Relaxed structures: Pm-3m SrTiO3(110) on Pm-3m LaAlO3(110)

1 cell of SrTiO3(110) on 1 of LaAlO3(110), with [001] along [001]; the film is strained by −3.3% and −3.3% in the plane and +2.2% along its normal. The learned potential PET-MAD placed the film on the substrate, for up to three pairs of terminations. DFT then relaxed up to 6 Å on each side of the interface, with the rest of the substrate held and the rest of the film rigid, and the same atoms of each slab alone.

The strained slab of Pm-3m SrTiO3(110) alone (21 O, 7 Sr and 7 Ti atoms), relaxed in r2SCAN+rVV10:
35
Lattice="3.7748 0 0 0 5.3384 0 0 0 33.6" pbc="T T F"
O 1.886 1.652 7.271
O 3.773 5.124 8.073
Ti 1.886 0.23 8.274
Sr 3.773 2.712 8.406
O 1.886 3.895 9.682
O 1.886 1.177 9.848
O 3.773 2.615 11.143
Ti 1.886 2.706 11.141
Sr 3.773 5.335 11.196
O 1.885 4 12.538
O 1.885 1.335 12.6
Sr 3.773 2.667 13.974
Ti 1.885 5.336 13.974
O 3.773 5.336 13.974
O 1.885 1.332 15.384
O 1.885 4.001 15.384
Ti 1.885 2.667 16.793
O 3.773 2.667 16.793
Sr 3.773 5.336 16.793
O 1.885 1.332 18.203
O 1.885 4.001 18.203
Sr 3.773 2.667 19.613
Ti 1.885 5.336 19.613
O 3.773 5.336 19.613
O 1.885 1.332 21.023
O 1.885 4.001 21.023
Sr 3.773 0.023 22.389
O 3.773 2.642 22.441
Ti 1.884 2.73 22.445
O 1.887 1.209 23.756
O 1.885 3.924 23.897
Sr 3.773 2.746 25.179
Ti 1.886 0.266 25.323
O 0 5.156 25.529
O 1.885 1.688 26.334
